Relaxed structures from a DFT study of the asymmetric 41.0° grain boundary (1 -11 7)/(3 -3 1) (Σ57) in L12 Al3Sc

They can include metastable forms and reference structures, such as a clean host or a free molecule. Learned potentials proposed many of the starting structures, and made any amorphous part.

A form of the boundary (300 Al and 100 Sc atoms), relaxed in r2SCAN:
400
Lattice="15.2907 0 0.0017 5.461 14.2823 0.0012 0.6769 -2.408 32.1201" pbc="T T T"
Al 7.085 1.976 0.149
Al 17.479 9.099 0.145
Al 14.74 1.962 0.152
Sc 9.834 9.094 0.17
Al 16.4 13.034 0.44
Al 6.001 5.893 0.461
Al 13.647 5.893 0.472
Sc 8.734 13.013 0.503
Al 9.828 2.687 0.734
Sc 2.171 2.669 0.791
Al 4.92 9.813 0.789
Al 12.568 9.808 0.815
Al 8.739 6.611 1.092
Sc 16.374 6.6 1.091
Al 11.458 13.736 1.124
Al 19.123 13.746 1.081
Al 4.901 3.382 1.406
Al 12.554 3.392 1.398
Al 7.657 10.519 1.42
Sc 15.308 10.519 1.406
Al 1.089 0.156 1.744
Sc 8.739 0.169 1.661
Al 3.818 7.305 1.727
Al 11.477 7.319 1.749
Sc 7.638 4.115 2.002
Al 15.281 4.091 2.032
Al 18.039 11.232 2.024
Al 10.373 11.215 2.094
Al 11.47 0.887 2.326
Sc 6.552 8.025 2.335
Al 3.802 0.865 2.372
Al 14.217 8.02 2.372
Al 2.711 4.804 2.662
Al 10.374 4.841 2.665
Sc 5.468 11.933 2.685
Al 13.118 11.923 2.679
Al 6.545 1.597 2.975
Sc 14.187 1.58 2.99
Al 9.304 8.73 3.049
Al 16.949 8.714 2.972
Al 15.861 12.666 3.236
Al 5.433 5.515 3.272
Sc 13.119 5.539 3.3
Al 8.192 12.636 3.348
Al 9.316 2.335 3.475
Al 1.611 2.29 3.617
Al 4.396 9.423 3.659
Sc 12.047 9.428 3.669
Al 15.849 6.225 3.898
Al 8.188 6.269 3.919
Al 18.556 13.377 3.874
Sc 10.913 13.352 3.952
Sc 4.32 3.015 4.227
Al 11.991 3.043 4.192
Al 7.168 10.127 4.227
Al 14.781 10.114 4.244
Al 8.183 -0.222 4.416
Al 0.53 -0.237 4.594
Sc 3.259 6.904 4.586
Al 10.948 6.966 4.613
Al 14.708 3.701 4.846
Al 7.041 3.78 4.799
Sc 17.489 10.837 4.806
Al 9.894 10.839 4.992
Al 5.98 7.565 5.136
Al 3.229 0.497 5.228
Sc 10.875 0.508 5.157
Al 13.699 7.671 5.286
Al 2.178 4.402 5.502
Sc 9.762 4.514 5.49
Al 12.593 11.512 5.575
Al 4.888 11.563 5.564
Al 5.938 1.25 5.76
Al 16.431 8.327 5.79
Al 13.588 1.239 5.916
Al 15.275 12.254 5.889
Al 8.594 1.94 5.99
Sc 8.771 8.358 5.996
Al 4.883 5.085 6.222
Al 12.566 5.171 6.169
Sc 7.665 12.178 6.218
Sc 16.311 1.954 6.43
Al 7.481 5.861 6.587
Al 19.005 9.082 6.615
Al 18.112 13.058 6.589
Sc 15.331 5.797 6.67
Al 11.651 9.076 6.673
Al 6.326 9.645 6.699
Al 11.417 2.768 6.849
Al 10.333 13.101 6.774
Al 3.782 2.712 7.127
Sc 7.705 -0.516 7.177
Sc 14.517 9.843 7.195
Al 20.696 13.668 7.311
Al 10.623 6.626 7.386
Al 17.993 6.566 7.447
Sc 6.836 3.291 7.625
Al 14.046 3.324 7.65
Al 17.325 10.811 7.833
Al 2.629 0.127 8.017
Al 9.789 10.683 7.982
Al 13.181 7.173 8.13
Sc 5.408 7.267 8.119
Al 15.99 13.308 8.164
Al 9.273 1.437 8.378
Al 16.936 3.865 8.486
Al 7.543 8.983 8.808
Al 12.52 10.998 8.76
Al 10.127 3.918 8.883
Sc 5.132 10.919 8.858
Al 4.677 1.315 9.059
Sc 8.47 6.233 9.133
Al 18.771 13.236 9.118
Sc 11.974 1.446 9.153
Al 11.289 13.249 9.237
Al 16.068 6.215 9.259
Al 14.73 1.611 9.732
Sc 17.322 8.706 9.814
Sc 5.112 3.976 9.912
Al 15.509 10.995 9.863
Al 7.957 11.286 9.939
Al 6.361 13.447 9.898
Al 7.039 1.504 9.991
Al 12.936 3.968 10.025
Al 3.477 6.274 10.021
Al 11.281 6.335 9.951
Al 9.829 8.623 9.957
Sc 14.018 13.407 10.144
Al 12.433 8.859 10.689
Al 3.639 -0.699 10.804
Sc 2.067 1.712 10.764
Al 7.949 3.987 10.778
Al 4.695 8.814 10.828
Al 18.333 11.169 10.848
Al 15.616 4.07 10.913
Al 6.305 6.39 10.901
Al 11.267 -0.697 10.951
Al 9.692 1.685 11.017
Sc 13.943 6.456 10.968
Sc 10.685 11.16 10.982
Sc 7.433 8.926 11.739
Sc 13.998 -0.546 11.802
Al 4.726 1.82 11.829
Al 3.031 4.199 11.84
Sc 10.716 4.193 11.833
Al 16.693 6.609 11.847
Al 15.098 8.937 11.779
Al 5.776 11.312 11.766
Al 6.345 -0.594 11.911
Al 12.403 1.844 11.888
Al 9.039 6.534 11.854
Al 13.411 11.287 11.851
Al 1.435 -0.423 12.728
Al 15.127 1.948 12.746
Al 5.801 4.306 12.746
Al 17.812 9.076 12.725
Al 8.488 11.449 12.744
Sc 16.158 11.445 12.734
Sc 7.456 1.915 12.815
Al 13.455 4.311 12.814
Sc 4.137 6.689 12.798
Al 11.786 6.698 12.771
Al 10.146 9.048 12.759
Al 9.092 -0.457 12.855
Sc 4.145 -0.322 13.704
Al 11.826 -0.33 13.735
Al 2.521 2.053 13.698
Al 8.524 4.431 13.707
Sc 16.182 4.449 13.737
Al 6.879 6.819 13.696
Al 14.53 6.822 13.731
Al 5.247 9.201 13.665
Sc 12.89 9.183 13.682
Al 11.242 11.565 13.729
Al 18.905 11.57 13.676
Al 10.191 2.064 13.753
Al 14.552 -0.197 14.643
Al 3.617 4.546 14.642
Sc 9.617 6.935 14.638
Al 7.969 9.321 14.615
Al 15.63 9.321 14.629
Sc 6.335 11.708 14.623
Al 13.99 11.692 14.649
Al 6.889 -0.199 14.68
Al 5.247 2.178 14.663
Sc 12.925 2.182 14.677
Al 11.269 4.563 14.666
Al 17.268 6.948 14.662
Al 1.972 -0.071 15.59
Sc 9.64 -0.071 15.619
Al 7.987 2.305 15.615
Al 15.647 2.296 15.601
Sc 6.344 4.68 15.587
Al 13.997 4.685 15.616
Al 4.707 7.068 15.58
Al 12.35 7.072 15.599
Al 10.702 9.437 15.575
Sc 18.362 9.449 15.57
Al 9.056 11.827 15.585
Al 16.725 11.819 15.576
Al 12.373 0.047 16.538
Al 4.704 0.055 16.547
Al 10.727 2.437 16.548
Al 9.079 4.803 16.524
Al 16.721 4.806 16.543
Al 7.432 7.19 16.507
Sc 15.085 7.195 16.536
Al 5.782 9.578 16.522
Al 13.442 9.57 16.508
Sc 11.789 11.946 16.504
Al 19.456 11.945 16.533
Sc 3.066 2.426 16.553
Sc 8.503 9.692 17.446
Al 14.54 12.073 17.443
Al 7.439 0.182 17.474
Sc 15.094 0.167 17.5
Al 5.798 2.553 17.494
Al 13.459 2.553 17.508
Al 4.161 4.926 17.461
Sc 11.812 4.939 17.485
Al 10.159 7.311 17.457
Al 17.812 7.329 17.481
Al 16.182 9.697 17.46
Al 6.877 12.071 17.48
Al 2.523 0.304 18.447
Al 10.187 0.31 18.394
Sc 8.539 2.691 18.441
Al 6.899 5.052 18.392
Al 14.55 5.055 18.427
Sc 5.247 7.425 18.386
Al 12.905 7.443 18.416
Al 11.238 9.81 18.37
Al 18.907 9.822 18.425
Al 9.602 12.204 18.388
Sc 17.284 12.196 18.419
Al 16.182 2.673 18.458
Sc 17.292 5.185 19.325
Al 7.973 7.563 19.309
Sc 13.973 9.959 19.308
Al 12.337 12.332 19.268
Sc 5.27 0.43 19.39
Al 12.94 0.425 19.379
Al 3.617 2.798 19.398
Al 11.282 2.827 19.364
Al 9.643 5.176 19.352
Al 15.628 7.568 19.377
Al 6.302 9.926 19.377
Al 19.993 12.298 19.395
Al 9.025 10.03 20.235
Al 15.083 12.468 20.212
Al 8.018 0.587 20.272
Al 6.331 2.938 20.344
Al 4.735 5.266 20.276
Al 12.389 5.34 20.269
Sc 10.713 7.681 20.29
Al 18.398 7.675 20.283
Al 16.702 10.054 20.294
Sc 7.43 12.42 20.321
Al 15.653 0.562 20.357
Sc 13.996 2.949 20.384
Sc 10.744 0.714 21.141
Al 11.737 10.189 21.106
Sc 7.485 5.418 21.155
Al 15.124 5.484 21.222
Al 5.812 7.804 21.21
Al 10.161 12.571 21.172
Al 3.095 0.706 21.275
Al 16.733 3.06 21.295
Al 13.48 7.888 21.345
Al 17.789 12.573 21.319
Al 8.995 3.015 21.434
Sc 19.361 10.162 21.359
Sc 7.411 -1.533 21.979
Al 17.951 5.6 22.102
Al 8.493 7.907 22.098
Al 14.39 10.371 22.132
Al 15.067 -1.572 22.225
Al 13.471 0.589 22.184
Al 11.599 3.251 22.166
Al 10.148 5.539 22.172
Sc 16.317 7.898 22.211
Al 5.92 0.879 22.26
Sc 4.107 3.168 22.309
Al 6.698 10.264 22.391
Al 10.14 -1.375 22.886
Al 5.36 5.66 22.864
Al 2.658 -1.362 23.005
Sc 12.958 5.641 22.99
Sc 9.455 10.429 22.97
Al 16.751 10.559 23.064
Al 11.301 7.956 23.24
Sc 16.296 0.955 23.266
Al 13.886 2.891 23.316
Al 8.909 0.876 23.363
Al 4.493 8.009 23.637
Al 12.156 10.438 23.745
Al 5.439 -1.433 23.959
Sc 16.021 4.607 24.004
Al 8.248 4.701 23.994
Al 11.64 1.192 24.141
Al 18.799 11.748 24.106
Al 4.104 1.063 24.29
Al 7.382 8.551 24.473
Sc 14.592 8.583 24.498
Al 10.806 5.249 24.737
Al 3.436 5.309 24.676
Al 0.732 -1.794 24.812
Sc 6.911 2.032 24.928
Sc 13.723 12.391 24.946
Al 17.647 9.162 24.996
Al 11.095 -1.226 25.349
Al 10.012 9.106 25.274
Al 15.103 2.229 25.424
Al 9.778 2.798 25.45
Al 3.316 -1.184 25.534
Al 2.424 2.792 25.508
Al 13.948 6.013 25.536
Sc 6.098 6.077 25.454
Sc 5.118 9.921 25.693
Sc 13.764 -0.304 25.905
Al 16.546 6.79 25.901
Al 8.863 6.704 25.954
Sc 12.658 3.517 26.127
Al 12.834 9.934 26.133
Al 6.154 -0.38 26.234
Al 7.841 10.636 26.207
Al 4.998 3.548 26.333
Al 15.49 10.624 26.363
Al 8.836 0.363 26.548
Al 16.541 0.312 26.559
Sc 11.666 7.36 26.633
Al 19.251 7.472 26.621
Al 7.73 4.203 26.837
Al 18.2 11.378 26.895
Al 15.449 4.309 26.987
Sc 10.554 11.367 26.967
Al 11.535 1.035 27.131
Sc 3.94 1.037 27.317
Al 14.387 8.094 27.324
Al 6.721 8.174 27.277
Al 10.48 4.909 27.51
Sc 18.17 4.971 27.537
Al 20.899 12.111 27.529
Al 13.246 12.097 27.707
Al 14.26 1.747 27.896
Al 6.647 1.76 27.879
Al 9.437 8.832 27.931
Sc 17.109 8.86 27.896
Al 2.873 -1.503 28.249
Sc 10.516 -1.477 28.171
Al 5.58 5.649 28.225
Al 13.24 5.606 28.204
Sc 9.381 2.446 28.454
Al 17.033 2.451 28.464
Al 19.817 9.584 28.507
Al 12.113 9.539 28.648
Al 13.237 -0.762 28.775
Sc 8.31 6.335 28.823
Al 5.568 -0.791 28.887
Al 15.996 6.359 28.851
Al 12.125 3.144 29.074
Sc 7.241 10.294 29.133
Al 14.883 10.278 29.148
Al 4.479 3.161 29.151
Sc 15.961 -0.059 29.438
Al 8.311 -0.049 29.444
Al 11.054 7.034 29.458
Al 18.717 7.07 29.461
Sc 14.876 3.849 29.788
Al 7.212 3.854 29.751
Al 9.958 10.988 29.797
Al 17.627 11.009 29.751
Al 11.055 0.66 30.029
Al 3.389 0.643 30.099
Al 6.148 7.783 30.091
Sc 13.791 7.759 30.121
Al 9.951 4.555 30.374
Al 17.611 4.569 30.396
Al 20.339 11.718 30.38
Sc 12.689 11.705 30.462
Sc 6.12 1.355 30.717
Al 13.771 1.355 30.703
Al 8.874 8.483 30.725
Al 16.527 8.492 30.717
Al 2.305 -1.872 31.042
Al 9.971 -1.862 30.999
Sc 5.054 5.275 31.032
Al 12.69 5.264 31.031
Al 8.861 2.066 31.308
Al 16.509 2.061 31.334
Sc 19.257 9.205 31.332
Al 11.601 9.187 31.39
Sc 12.695 -1.138 31.62
Al 5.028 -1.16 31.683
Al 7.782 5.982 31.651
Al 15.428 5.981 31.662
Al 3.949 2.775 31.978
Sc 11.594 2.78 31.953
Al 6.688 9.912 31.971
Al 14.344 9.898 31.974
